Relaxed point defects in B3NaGe (Amm2)

Each is one defect in a periodic cell, named by the atoms that it adds and removes. Nearby atoms may have rearranged, and its site needn't be the most stable one. Unless it was free, the lattice is the bulk crystal's, which may come from another functional.

One interstitial H atom (B36Ge12HNa12, charge +1), loosely relaxed in r2SCAN+rVV10:
61
Lattice="5.0782 -6.29 -5.8201 5.0782 -6.29 5.8201 -5.0782 -6.29 -5.8201" pbc="T T T"
Ge 2.586 -12.569 -7.997
H 0.024 -11.629 -7.111
B 4.231 -16.772 -6.688
B 0.945 -12.603 -6.679
B 4.232 -12.58 -6.697
B -0.849 -8.371 -6.689
B 0.88 -8.37 -6.689
B 4.233 -8.384 -6.703
Na 2.584 -14.693 -5.869
Na 2.591 -10.451 -5.854
B 0.015 -9.591 -5.799
B 0.015 -7.113 -5.843
B 0.016 -11.278 -5.713
B 4.229 -12.574 -4.954
B 4.233 -8.384 -4.96
B 4.233 -16.777 -4.943
B 0.891 -12.556 -4.945
B -0.854 -8.344 -4.939
B 0.885 -8.343 -4.94
Ge 2.573 -12.575 -3.624
Ge -2.534 -8.377 -3.634
Ge 2.565 -8.381 -3.638
Ge -2.529 -4.175 -3.636
Ge 2.559 -4.173 -3.638
Na 5.098 -14.674 -3.379
Na 5.1 -10.483 -3.382
Na 5.096 -6.364 -3.431
Na 0.018 -6.231 -3.386
Na 0.019 -10.347 -3.313
Ge 2.554 -14.67 -2.151
Ge 2.525 -6.281 -2.179
Ge 7.635 -14.671 -2.149
Ge 2.553 -10.467 -2.149
Ge 7.635 -10.47 -2.147
B 0.881 -10.482 -0.867
B 4.229 -10.46 -0.882
B 5.957 -10.459 -0.883
B 0.876 -6.289 -0.877
B 4.165 -6.316 -0.857
B 0.88 -2.093 -0.884
Na 2.555 -12.569 -0.064
Na 7.639 -12.571 -0.066
Na 2.522 -8.401 -0.05
B 0.017 -11.732 -0.026
B 5.094 -11.703 -0.032
B 0.017 -9.236 -0.015
B 5.093 -9.21 -0.032
B 0.015 -7.537 -0.019
B 5.095 -7.507 -0.025
B 0.015 -5.039 -0.027
Na 2.524 -4.161 -0.035
B 0.018 -3.342 -0.03
B 0.018 -0.848 -0.037
B 0.879 -10.487 0.877
B 4.227 -10.459 0.866
B 5.959 -10.459 0.865
B 0.879 -6.284 0.866
B 4.22 -6.267 0.875
B 0.882 -2.094 0.86
Ge 2.538 -6.275 2.199
Na 5.093 -8.389 2.449

One interstitial H atom (B36Ge12HNa12, charge -1), relaxed in r2SCAN+rVV10:
61
Lattice="5.0782 -6.29 -5.8201 5.0782 -6.29 5.8201 -5.0782 -6.29 -5.8201" pbc="T T T"
Ge 2.518 -12.576 -7.996
B 4.19 -16.771 -6.74
B 0.847 -12.571 -6.707
B 4.192 -12.571 -6.708
B -0.878 -8.423 -6.715
B 0.848 -8.391 -6.706
B 4.191 -8.39 -6.708
Na 2.522 -10.481 -5.952
Na 2.518 -14.674 -5.87
B -0.024 -7.141 -5.876
B 0.012 -11.332 -5.825
B 5.029 -11.331 -5.826
B 0.012 -9.631 -5.825
B 5.028 -9.631 -5.826
B 4.192 -16.77 -4.994
B -0.876 -8.381 -4.97
B 0.861 -12.611 -4.946
B 4.178 -12.607 -4.947
B 0.862 -8.353 -4.946
B 4.177 -8.354 -4.947
H 2.434 -10.479 -3.814
Ge -2.559 -8.37 -3.667
Ge -2.561 -4.195 -3.686
Ge 2.518 -4.194 -3.646
Ge 2.52 -12.718 -3.545
Ge 2.52 -8.238 -3.543
Na 5.049 -14.677 -3.401
Na 0.009 -10.478 -3.405
Na 5.031 -10.478 -3.405
Na -0.012 -6.285 -3.401
Na 5.048 -6.286 -3.401
Ge 2.52 -14.793 -2.202
Ge 7.597 -14.672 -2.176
Ge 2.513 -10.482 -2.189
Ge 7.598 -10.487 -2.197
Ge 2.52 -6.173 -2.206
B 0.825 -10.481 -0.937
B 4.211 -10.481 -0.939
B 5.924 -10.481 -0.922
B 0.84 -6.249 -0.896
B 4.199 -6.248 -0.895
B 0.839 -2.132 -0.896
Na 2.522 -12.612 -0.211
Na 2.522 -8.348 -0.214
B -0.02 -11.73 -0.064
B 5.056 -11.731 -0.065
B -0.02 -9.231 -0.064
B 5.056 -9.231 -0.066
B -0.016 -7.53 -0.057
B 5.053 -7.531 -0.057
Na 2.519 -4.192 -0.06
B -0.016 -0.851 -0.056
Na 7.594 -12.578 -0.041
B 0.853 -10.48 0.809
B 4.181 -10.481 0.807
B 5.92 -10.481 0.824
B 0.837 -6.292 0.849
B 4.202 -6.292 0.85
B 0.837 -2.09 0.849
Ge 2.519 -6.296 2.152
Na 5.067 -8.39 2.418

One interstitial H atom (B36Ge12HNa12, atomic moments summing to 0.5 μB), loosely relaxed in r2SCAN+rVV10:
61
Lattice="5.0782 -6.29 -5.8201 5.0782 -6.29 5.8201 -5.0782 -6.29 -5.8201" pbc="T T T"
Ge 2.504 -12.574 -7.999
B 4.182 -16.796 -6.705
B 0.826 -12.575 -6.705
B 4.186 -12.577 -6.706
B -0.892 -8.398 -6.692
B 0.828 -8.406 -6.701
B 4.188 -8.409 -6.704
Na 2.51 -10.548 -5.984
Na 2.507 -14.675 -5.945
B 5.028 -18.038 -5.826
B -0.008 -11.336 -5.812
B 5.024 -11.34 -5.816
B 5.05 -9.653 -5.842
B -0.033 -9.649 -5.837
B -0.007 -7.156 -5.82
B 5.02 -7.161 -5.821
Na -2.575 -6.325 -5.83
Na 2.507 -6.305 -5.824
B 4.188 -16.753 -4.963
B 0.836 -12.616 -4.956
B 4.178 -12.618 -4.958
B 0.839 -8.439 -4.955
B 4.176 -8.446 -4.959
B -0.891 -8.406 -4.944
Ge 2.513 -8.758 -3.732
Ge -2.572 -4.189 -3.659
Ge 2.505 -4.087 -3.664
Ge 2.508 -12.664 -3.644
Ge -2.571 -8.393 -3.619
Na 5.051 -14.682 -3.391
Na -0.044 -10.523 -3.369
Na 5.051 -10.535 -3.375
Na 0.016 -6.333 -3.362
Na 4.987 -6.348 -3.365
H 2.519 -7.5 -2.715
Ge 7.585 -14.691 -2.155
Ge 2.508 -10.663 -2.172
Ge 7.583 -10.513 -2.156
Ge 2.508 -14.676 -2.147
Ge 2.504 -5.879 -2.042
B 0.829 -10.537 -0.891
B 4.182 -10.533 -0.892
B 5.907 -10.502 -0.886
B 0.834 -6.226 -0.866
B 4.18 -6.219 -0.863
B 0.83 -2.11 -0.874
Na 2.507 -8.378 -0.258
B -0.006 -9.247 -0.066
B 5.018 -9.244 -0.067
B 0 -7.543 -0.07
B 5.013 -7.539 -0.069
B 5.061 -11.745 -0.007
Na 2.508 -4.132 0.134
B 0.836 -10.491 0.855
B 4.176 -10.489 0.855
B 5.902 -10.46 0.856
B 0.827 -6.306 0.872
B 4.187 -6.303 0.875
B 0.827 -2.119 0.874
Ge 2.506 -6.321 2.179
Na 5.046 -8.389 2.431
